Relaxed structures: Pm-3m Pd3Sn(100) on P63/mmc Tl(10-10)

6 cells of Pd3Sn(100) on 5 of Tl(10-10), with [012] along [2-423]; the film is strained by +3.3% and −2.0% in the plane and −0.6% along its normal. The learned potential PET-MAD placed the film on the substrate, for up to three pairs of terminations. DFT then relaxed up to 6 Å on each side of the interface, with the rest of the substrate held and the rest of the film rigid, and the same atoms of each slab alone.

The interface (54 Pd, 18 Sn and 40 Tl atoms), relaxed in r2SCAN+rVV10:
112
Lattice="-6.9977 5.5329 0 -3.4989 -11.0657 0 0 0 35.84" pbc="T T F"
Tl -5.261 -6.913 7.121
Tl -8.76 -1.381 7.121
Tl -5.261 -1.381 7.121
Tl -1.762 -1.381 7.121
Tl -5.261 4.152 7.121
Tl -3.52 -9.68 8.063
Tl -7.019 -4.147 8.063
Tl -3.52 -4.147 8.063
Tl -7.019 1.386 8.063
Tl -3.52 1.386 8.063
Tl -7.007 -6.915 10.135
Tl -3.508 -6.915 10.135
Tl -7.007 -1.382 10.135
Tl -3.508 -1.382 10.135
Tl -7.007 4.151 10.135
Tl -8.761 -4.146 11.09
Tl -5.262 -4.146 11.09
Tl -1.763 -4.146 11.09
Tl -5.262 1.386 11.09
Tl -1.763 1.386 11.09
Tl -4.973 -6.924 13.196
Tl -5.068 -1.354 13.165
Tl -1.611 -1.398 13.172
Tl -8.502 -1.398 13.286
Tl -8.505 -6.916 13.367
Tl -3.344 -4.143 13.873
Tl -3.373 -9.797 14.013
Tl -6.822 -4.127 13.987
Tl -6.784 1.394 14.035
Tl -3.293 1.425 14.034
Tl -5.854 -6.644 16.338
Tl -4.192 -1.069 16.333
Tl -2.703 -7.698 16.422
Tl -1.031 -2.122 16.404
Tl -9.073 -5.507 16.72
Tl -7.422 0.036 16.788
Tl -1.698 1.142 16.84
Tl -4.792 2.251 16.816
Tl -3.474 -4.385 16.863
Tl -6.502 -3.282 16.901
Pd -6.173 -8.054 18.798
Pd -2.659 -6.196 18.834
Pd -5.328 -5.299 18.813
Pd -1.749 -3.417 18.843
Pd -4.408 -2.512 18.803
Pd -0.9 -0.668 18.831
Pd -3.562 0.241 18.818
Pd -3.512 -8.951 18.857
Pd -7.935 -4.364 18.969
Pd -7.042 -1.585 18.994
Pd -6.158 1.18 18.958
Pd -5.29 3.944 18.957
Pd -4.426 -7.117 20.811
Sn -7.029 -6.207 20.806
Sn -3.545 -4.356 20.772
Sn -8.803 -2.514 20.827
Pd -2.667 -1.591 20.812
Sn -5.266 -0.663 20.809
Sn -1.794 1.175 20.772
Sn -7.042 3.026 20.82
Pd -9.714 -5.281 20.876
Pd -6.11 -3.446 20.866
Pd -7.96 0.27 20.868
Pd -4.36 2.097 20.867
Pd -3.55 -8.964 22.807
Pd -6.153 -8.035 22.821
Pd -2.675 -6.21 22.813
Pd -5.282 -5.282 22.809
Pd -7.911 -4.356 22.794
Pd -1.799 -3.43 22.808
Pd -4.404 -2.502 22.816
Pd -7.036 -1.588 22.799
Pd -0.929 -0.679 22.822
Pd -3.533 0.252 22.809
Pd -6.164 1.177 22.795
Pd -5.288 3.944 22.807
Sn -7.039 -6.202 24.746
Sn -3.54 -4.358 24.746
Sn -8.789 -2.513 24.746
Sn -5.29 -0.669 24.746
Sn -1.791 1.175 24.746
Sn -7.039 3.019 24.746
Pd -4.415 -7.121 24.783
Pd -9.663 -5.277 24.783
Pd -6.164 -3.433 24.783
Pd -2.665 -1.589 24.783
Pd -7.914 0.256 24.783
Pd -4.415 2.1 24.783
Pd -3.539 -8.966 26.753
Pd -6.164 -8.044 26.761
Pd -2.665 -6.2 26.761
Pd -5.289 -5.278 26.753
Pd -7.913 -4.355 26.761
Pd -1.79 -3.433 26.753
Pd -4.414 -2.511 26.761
Pd -7.038 -1.589 26.753
Pd -0.915 -0.667 26.761
Pd -3.539 0.255 26.753
Pd -6.164 1.178 26.761
Pd -5.289 3.944 26.753
Pd -4.41 -7.121 28.703
Sn -7.038 -6.204 28.672
Pd -9.658 -5.277 28.703
Sn -3.539 -4.359 28.672
Pd -6.159 -3.433 28.703
Sn -8.788 -2.515 28.672
Pd -2.66 -1.588 28.703
Sn -5.289 -0.671 28.672
Pd -7.909 0.256 28.703
Sn -1.79 1.173 28.672
Pd -4.41 2.1 28.703
Sn -7.038 3.018 28.672

The strained slab of Pm-3m Pd3Sn(100) alone (54 Pd and 18 Sn atoms), relaxed in r2SCAN+rVV10:
72
Lattice="-6.9977 5.5329 0 -3.4989 -11.0657 0 0 0 23.04" pbc="T T F"
Pd -3.545 -8.965 6.641
Pd -6.169 -8.043 6.629
Pd -2.67 -6.199 6.629
Pd -5.294 -5.276 6.641
Pd -7.918 -4.354 6.629
Pd -1.795 -3.432 6.641
Pd -4.419 -2.51 6.629
Pd -7.044 -1.588 6.641
Pd -0.92 -0.666 6.629
Pd -3.545 0.256 6.641
Pd -6.169 1.178 6.629
Pd -5.294 3.945 6.641
Sn -7.044 -6.199 8.457
Sn -3.545 -4.354 8.457
Sn -8.793 -2.51 8.457
Sn -5.294 -0.666 8.457
Sn -1.795 1.179 8.457
Sn -7.044 3.023 8.457
Pd -4.42 -7.12 8.567
Pd -9.668 -5.276 8.567
Pd -6.169 -3.431 8.567
Pd -2.67 -1.587 8.567
Pd -7.918 0.257 8.567
Pd -4.42 2.101 8.567
Pd -3.546 -8.964 10.513
Pd -6.169 -8.042 10.512
Pd -2.671 -6.197 10.512
Pd -5.295 -5.275 10.513
Pd -7.919 -4.353 10.512
Pd -1.796 -3.431 10.513
Pd -4.42 -2.509 10.512
Pd -7.045 -1.587 10.513
Pd -0.921 -0.664 10.512
Pd -3.546 0.258 10.513
Pd -6.169 1.18 10.512
Pd -5.295 3.946 10.513
Sn -7.045 -6.199 12.439
Sn -3.546 -4.355 12.439
Sn -8.794 -2.51 12.439
Sn -5.295 -0.666 12.439
Sn -1.796 1.178 12.439
Sn -7.045 3.022 12.439
Pd -4.42 -7.118 12.476
Pd -9.668 -5.274 12.476
Pd -6.17 -3.43 12.476
Pd -2.671 -1.585 12.476
Pd -7.919 0.259 12.476
Pd -4.42 2.103 12.476
Pd -3.545 -8.963 14.447
Pd -5.294 -5.275 14.447
Pd -1.795 -3.43 14.447
Pd -7.043 -1.586 14.447
Pd -3.545 0.258 14.447
Pd -5.294 3.947 14.447
Pd -6.169 -8.041 14.454
Pd -2.67 -6.196 14.454
Pd -7.918 -4.352 14.454
Pd -4.42 -2.508 14.454
Pd -0.921 -0.664 14.454
Pd -6.169 1.181 14.454
Pd -4.415 -7.118 16.396
Sn -7.044 -6.201 16.366
Pd -9.663 -5.274 16.396
Sn -3.545 -4.356 16.366
Pd -6.165 -3.43 16.396
Sn -8.793 -2.512 16.366
Pd -2.666 -1.585 16.396
Sn -5.294 -0.668 16.366
Pd -7.914 0.259 16.396
Sn -1.795 1.177 16.366
Pd -4.415 2.103 16.396
Sn -7.044 3.021 16.366

The interface (54 Pd, 18 Sn and 40 Tl atoms), relaxed in r2SCAN+rVV10:
112
Lattice="-6.9977 5.5329 0 -3.4989 -11.0657 0 0 0 35.84" pbc="T T F"
Tl -5.261 -6.913 6.916
Tl -8.76 -1.381 6.916
Tl -5.261 -1.381 6.916
Tl -1.762 -1.381 6.916
Tl -5.261 4.152 6.916
Tl -3.52 -9.68 7.858
Tl -7.019 -4.147 7.858
Tl -3.52 -4.147 7.858
Tl -7.019 1.386 7.858
Tl -3.52 1.386 7.858
Tl -7.007 -6.915 9.93
Tl -3.508 -6.915 9.93
Tl -7.007 -1.382 9.93
Tl -3.508 -1.382 9.93
Tl -7.007 4.151 9.93
Tl -8.761 -4.146 10.885
Tl -5.262 -4.146 10.885
Tl -1.763 -4.146 10.885
Tl -5.262 1.386 10.885
Tl -1.763 1.386 10.885
Tl -8.678 -6.881 12.914
Tl -1.831 -1.409 12.931
Tl -5.246 -6.882 12.961
Tl -8.744 -1.384 13.011
Tl -5.244 -1.395 12.98
Tl -3.537 -9.664 13.685
Tl -6.972 1.374 13.69
Tl -3.485 1.402 13.783
Tl -3.524 -4.187 13.865
Tl -6.986 -4.111 13.862
Tl -6.965 4.127 15.791
Tl -6.887 -6.962 16.311
Tl -3.591 -6.945 16.287
Tl -7.014 -1.34 16.281
Tl -3.669 -1.347 16.287
Tl -8.813 -4.162 16.488
Tl -1.737 -4.098 16.483
Tl -1.69 1.071 16.618
Tl -5.259 1.602 16.569
Tl -5.299 -4.139 16.742
Pd -4.482 -5.971 18.989
Pd -6.226 -2.302 18.991
Pd -2.719 -0.487 19.005
Pd -4.505 3.266 18.996
Pd -9.784 -4.128 19.065
Pd -7.94 1.379 19.094
Sn -7.16 -5.087 19.23
Sn -3.549 -3.19 19.24
Sn -8.854 -1.372 19.197
Sn -7.109 4.158 19.15
Sn -5.381 -8.651 19.26
Sn -5.35 0.382 19.274
Pd -3.604 -7.8 21.104
Pd -6.251 -6.878 21.082
Pd -8.898 -5.999 21.093
Pd -2.74 -5.058 21.067
Pd -5.359 -4.138 21.066
Pd -7.983 -3.225 21.053
Pd -1.818 -2.275 21.104
Pd -4.468 -1.397 21.088
Pd -7.117 -0.484 21.115
Pd -1.005 0.484 21.058
Pd -3.608 1.395 21.074
Pd -6.212 2.309 21.067
Pd -4.49 -5.971 23.032
Pd -9.734 -4.136 23.021
Pd -6.232 -2.313 23.032
Pd -2.734 -0.444 23.032
Pd -7.979 1.391 23.025
Pd -4.481 3.236 23.032
Sn -5.36 -8.751 23.127
Sn -7.115 -5.055 23.125
Sn -3.604 -3.223 23.127
Sn -8.86 -1.375 23.136
Sn -5.357 0.474 23.128
Sn -7.107 4.163 23.132
Pd -3.61 -7.829 25.036
Pd -6.234 -6.903 25.035
Pd -8.859 -5.985 25.036
Pd -2.735 -5.059 25.035
Pd -5.36 -4.14 25.036
Pd -7.983 -3.215 25.035
Pd -1.861 -2.296 25.036
Pd -4.484 -1.371 25.035
Pd -7.109 -0.452 25.036
Pd -0.985 0.474 25.035
Pd -3.61 1.392 25.036
Pd -6.234 2.318 25.035
Pd -4.481 -5.985 26.979
Pd -9.729 -4.141 26.979
Pd -6.23 -2.297 26.979
Pd -2.731 -0.452 26.979
Pd -7.98 1.392 26.979
Pd -4.481 3.236 26.979
Sn -5.357 -8.755 27.056
Sn -7.106 -5.066 27.056
Sn -3.608 -3.222 27.056
Sn -8.856 -1.377 27.056
Sn -5.357 0.467 27.056
Sn -7.106 4.155 27.056
Pd -3.607 -7.833 28.877
Pd -6.228 -6.911 28.892
Pd -8.855 -5.989 28.877
Pd -2.729 -5.066 28.892
Pd -5.357 -4.144 28.877
Pd -7.978 -3.222 28.892
Pd -1.858 -2.3 28.877
Pd -4.479 -1.378 28.892
Pd -7.106 -0.456 28.877
Pd -0.98 0.467 28.892
Pd -3.607 1.389 28.877
Pd -6.228 2.311 28.892

The strained slab of Pm-3m Pd3Sn(100) alone (54 Pd and 18 Sn atoms), relaxed in r2SCAN+rVV10:
72
Lattice="-6.9977 5.5329 0 -3.4989 -11.0657 0 0 0 23.04" pbc="T T F"
Pd -4.485 -5.979 6.61
Pd -9.733 -4.134 6.61
Pd -6.234 -2.29 6.61
Pd -2.735 -0.446 6.61
Pd -7.984 1.398 6.61
Pd -4.485 3.243 6.61
Sn -5.359 -8.745 6.728
Sn -7.109 -5.057 6.728
Sn -3.61 -3.212 6.728
Sn -8.858 -1.368 6.728
Sn -5.359 0.476 6.728
Sn -7.109 4.165 6.728
Pd -3.61 -7.823 8.599
Pd -6.234 -6.901 8.58
Pd -8.858 -5.979 8.599
Pd -2.735 -5.057 8.58
Pd -5.36 -4.135 8.599
Pd -7.984 -3.212 8.58
Pd -1.861 -2.29 8.599
Pd -4.485 -1.368 8.58
Pd -7.109 -0.446 8.599
Pd -0.986 0.476 8.58
Pd -3.61 1.398 8.599
Pd -6.234 2.321 8.58
Pd -4.485 -5.979 10.518
Pd -9.733 -4.135 10.518
Pd -6.234 -2.29 10.518
Pd -2.735 -0.446 10.518
Pd -7.983 1.398 10.518
Pd -4.485 3.243 10.518
Sn -5.36 -8.745 10.656
Sn -7.11 -5.057 10.656
Sn -3.611 -3.212 10.656
Sn -8.859 -1.368 10.656
Sn -5.36 0.476 10.656
Sn -7.11 4.165 10.656
Pd -3.611 -7.824 12.54
Pd -6.235 -6.899 12.539
Pd -8.86 -5.98 12.54
Pd -2.736 -5.054 12.539
Pd -5.361 -4.136 12.54
Pd -7.984 -3.21 12.539
Pd -1.862 -2.291 12.54
Pd -4.485 -1.366 12.539
Pd -7.11 -0.447 12.54
Pd -0.986 0.479 12.539
Pd -3.611 1.397 12.54
Pd -6.235 2.323 12.539
Pd -4.482 -5.98 14.482
Pd -9.73 -4.136 14.482
Pd -6.231 -2.292 14.482
Pd -2.732 -0.448 14.482
Pd -7.981 1.397 14.482
Pd -4.482 3.241 14.482
Sn -5.358 -8.75 14.559
Sn -7.107 -5.061 14.559
Sn -3.609 -3.217 14.559
Sn -8.857 -1.373 14.559
Sn -5.358 0.472 14.559
Sn -7.108 4.16 14.559
Pd -3.608 -7.828 16.381
Pd -6.229 -6.906 16.396
Pd -8.856 -5.984 16.381
Pd -2.731 -5.061 16.396
Pd -5.358 -4.139 16.381
Pd -7.979 -3.217 16.396
Pd -1.859 -2.295 16.381
Pd -4.48 -1.373 16.396
Pd -7.107 -0.451 16.381
Pd -0.981 0.471 16.396
Pd -3.608 1.393 16.381
Pd -6.229 2.316 16.396
